Relaxed structures from a DFT study of Si (Fd-3m); in compression along [100]

They can include metastable forms, forms that only their symmetry keeps from distorting, and reference structures, such as a clean host or a free molecule. Many lattices were held, and may come from another functional.

The crystal (Si), relaxed in r2SCAN with its compressive strain held at 0.8% and its other strains free:
{"group": "I4_1/amd", "origin": 2, "cell": {"a": 3.855, "c": 5.396}, "sites": [["Si", "4a", 0, 0.25, 0.875]]}

The crystal (Si), relaxed in r2SCAN with its compressive strain held at 2% and its other strains free:
{"group": "I4_1/amd", "origin": 2, "cell": {"a": 3.868, "c": 5.331}, "sites": [["Si", "4a", 0, 0.25, 0.875]]}

The crystal (Si), relaxed in r2SCAN with its compressive strain held at 4% and its other strains free:
{"group": "I4_1/amd", "origin": 2, "cell": {"a": 3.891, "c": 5.222}, "sites": [["Si", "4a", 0, 0.25, 0.875]]}

The crystal (Si), relaxed in r2SCAN with its compressive strain held at 6% and its other strains free:
{"group": "I4_1/amd", "origin": 2, "cell": {"a": 3.916, "c": 5.114}, "sites": [["Si", "4a", 0, 0.25, 0.875]]}

The crystal (Si), relaxed in r2SCAN with its compressive strain held at 8% and its other strains free:
{"group": "I4_1/amd", "origin": 2, "cell": {"a": 3.942, "c": 5.005}, "sites": [["Si", "4a", 0, 0.25, 0.875]]}

The crystal (Si), relaxed in r2SCAN with its compressive strain held at 10% and its other strains free:
{"group": "I4_1/amd", "origin": 2, "cell": {"a": 3.971, "c": 4.896}, "sites": [["Si", "4a", 0, 0.25, 0.875]]}

The crystal (Si), relaxed in r2SCAN with its compressive strain held at 12% and its other strains free:
{"group": "I4_1/amd", "origin": 2, "cell": {"a": 4.001, "c": 4.787}, "sites": [["Si", "4a", 0, 0.25, 0.875]]}

The crystal (Si), relaxed in r2SCAN with its compressive strain held at 14% and its other strains free:
{"group": "I4_1/amd", "origin": 2, "cell": {"a": 4.033, "c": 4.678}, "sites": [["Si", "4a", 0, 0.25, 0.875]]}

The crystal (Si), relaxed in r2SCAN with its compressive strain held at 16% and its other strains free:
{"group": "I4_1/amd", "origin": 2, "cell": {"a": 4.064, "c": 4.57}, "sites": [["Si", "4a", 0, 0.25, 0.875]]}

The crystal (Si), relaxed in r2SCAN with its compressive strain held at 18% and its other strains free:
{"group": "I4_1/amd", "origin": 2, "cell": {"a": 4.098, "c": 4.461}, "sites": [["Si", "4a", 0, 0.25, 0.875]]}

The crystal (Si), relaxed in r2SCAN with its compressive strain held at 20% and its other strains free:
{"group": "I4_1/amd", "origin": 2, "cell": {"a": 4.131, "c": 4.352}, "sites": [["Si", "4a", 0, 0.25, 0.875]]}

The crystal (Si), relaxed in r2SCAN with its compressive strain held at 24% and its other strains free:
{"group": "I4_1/amd", "origin": 2, "cell": {"a": 4.2, "c": 4.134}, "sites": [["Si", "4a", 0, 0.25, 0.875]]}

The crystal (Si), relaxed in r2SCAN with its compressive strain held at 26% and its other strains free:
{"group": "I4_1/amd", "origin": 2, "cell": {"a": 4.236, "c": 4.026}, "sites": [["Si", "4a", 0, 0.25, 0.875]]}

The crystal (Si), relaxed in r2SCAN with its compressive strain held at 22% and its other strains free:
{"group": "I4_1/amd", "origin": 2, "cell": {"a": 4.165, "c": 4.243}, "sites": [["Si", "4a", 0, 0.25, 0.875]]}

The crystal (Si), relaxed in PBEsol with its compressive strain held at 0.8% and its other strains free:
{"group": "I4_1/amd", "origin": 2, "cell": {"a": 3.853, "c": 5.392}, "sites": [["Si", "4a", 0, 0.25, 0.875]]}

The crystal (Si), relaxed in PBEsol with its compressive strain held at 2% and its other strains free:
{"group": "I4_1/amd", "origin": 2, "cell": {"a": 3.867, "c": 5.327}, "sites": [["Si", "4a", 0, 0.25, 0.875]]}

The crystal (Si), relaxed in PBEsol with its compressive strain held at 4% and its other strains free:
{"group": "I4_1/amd", "origin": 2, "cell": {"a": 3.891, "c": 5.218}, "sites": [["Si", "4a", 0, 0.25, 0.875]]}

The crystal (Si), relaxed in PBEsol with its compressive strain held at 6% and its other strains free:
{"group": "I4_1/amd", "origin": 2, "cell": {"a": 3.917, "c": 5.11}, "sites": [["Si", "4a", 0, 0.25, 0.875]]}

The crystal (Si), relaxed in PBEsol with its compressive strain held at 8% and its other strains free:
{"group": "I4_1/amd", "origin": 2, "cell": {"a": 3.946, "c": 5.001}, "sites": [["Si", "4a", 0, 0.25, 0.875]]}

The crystal (Si), relaxed in PBEsol with its compressive strain held at 10% and its other strains free:
{"group": "I4_1/amd", "origin": 2, "cell": {"a": 3.976, "c": 4.892}, "sites": [["Si", "4a", 0, 0.25, 0.875]]}

The crystal (Si), relaxed in PBEsol with its compressive strain held at 12% and its other strains free:
{"group": "I4_1/amd", "origin": 2, "cell": {"a": 4.007, "c": 4.784}, "sites": [["Si", "4a", 0, 0.25, 0.875]]}

The crystal (Si), relaxed in PBEsol with its compressive strain held at 14% and its other strains free:
{"group": "I4_1/amd", "origin": 2, "cell": {"a": 4.038, "c": 4.675}, "sites": [["Si", "4a", 0, 0.25, 0.875]]}

The crystal (Si), relaxed in PBEsol with its compressive strain held at 18% and its other strains free:
{"group": "I4_1/amd", "origin": 2, "cell": {"a": 4.104, "c": 4.457}, "sites": [["Si", "4a", 0, 0.25, 0.875]]}

The crystal (Si), relaxed in PBEsol with its compressive strain held at 20% and its other strains free:
{"group": "I4_1/amd", "origin": 2, "cell": {"a": 4.138, "c": 4.349}, "sites": [["Si", "4a", 0, 0.25, 0.875]]}

The crystal (Si), relaxed in PBEsol with its compressive strain held at 22% and its other strains free:
{"group": "I4_1/amd", "origin": 2, "cell": {"a": 4.172, "c": 4.24}, "sites": [["Si", "4a", 0, 0.25, 0.875]]}

The crystal (Si), relaxed in PBEsol with its compressive strain held at 16% and its other strains free:
{"group": "I4_1/amd", "origin": 2, "cell": {"a": 4.071, "c": 4.566}, "sites": [["Si", "4a", 0, 0.25, 0.875]]}

The crystal (Si), relaxed in RPBE with its compressive strain held at 0.8% and its other strains free:
{"group": "I4_1/amd", "origin": 2, "cell": {"a": 3.896, "c": 5.454}, "sites": [["Si", "4a", 0, 0.25, 0.875]]}

The crystal (Si), relaxed in RPBE with its compressive strain held at 2% and its other strains free:
{"group": "I4_1/amd", "origin": 2, "cell": {"a": 3.909, "c": 5.388}, "sites": [["Si", "4a", 0, 0.25, 0.875]]}

The crystal (Si), relaxed in RPBE with its compressive strain held at 4% and its other strains free:
{"group": "I4_1/amd", "origin": 2, "cell": {"a": 3.932, "c": 5.278}, "sites": [["Si", "4a", 0, 0.25, 0.875]]}

The crystal (Si), relaxed in RPBE with its compressive strain held at 6% and its other strains free:
{"group": "I4_1/amd", "origin": 2, "cell": {"a": 3.956, "c": 5.168}, "sites": [["Si", "4a", 0, 0.25, 0.875]]}

The crystal (Si), relaxed in RPBE with its compressive strain held at 8% and its other strains free:
{"group": "I4_1/amd", "origin": 2, "cell": {"a": 3.983, "c": 5.058}, "sites": [["Si", "4a", 0, 0.25, 0.875]]}

The crystal (Si), relaxed in RPBE with its compressive strain held at 10% and its other strains free:
{"group": "I4_1/amd", "origin": 2, "cell": {"a": 4.011, "c": 4.948}, "sites": [["Si", "4a", 0, 0.25, 0.875]]}

The crystal (Si), relaxed in RPBE with its compressive strain held at 12% and its other strains free:
{"group": "I4_1/amd", "origin": 2, "cell": {"a": 4.041, "c": 4.838}, "sites": [["Si", "4a", 0, 0.25, 0.875]]}

The crystal (Si), relaxed in RPBE with its compressive strain held at 14% and its other strains free:
{"group": "I4_1/amd", "origin": 2, "cell": {"a": 4.073, "c": 4.728}, "sites": [["Si", "4a", 0, 0.25, 0.875]]}

The crystal (Si), relaxed in RPBE with its compressive strain held at 16% and its other strains free:
{"group": "I4_1/amd", "origin": 2, "cell": {"a": 4.104, "c": 4.618}, "sites": [["Si", "4a", 0, 0.25, 0.875]]}

The crystal (Si), relaxed in RPBE with its compressive strain held at 20% and its other strains free:
{"group": "I4_1/amd", "origin": 2, "cell": {"a": 4.171, "c": 4.398}, "sites": [["Si", "4a", 0, 0.25, 0.875]]}

The crystal (Si), relaxed in RPBE with its compressive strain held at 22% and its other strains free:
{"group": "I4_1/amd", "origin": 2, "cell": {"a": 4.205, "c": 4.288}, "sites": [["Si", "4a", 0, 0.25, 0.875]]}

The crystal (Si), relaxed in RPBE with its compressive strain held at 18% and its other strains free:
{"group": "I4_1/amd", "origin": 2, "cell": {"a": 4.137, "c": 4.508}, "sites": [["Si", "4a", 0, 0.25, 0.875]]}
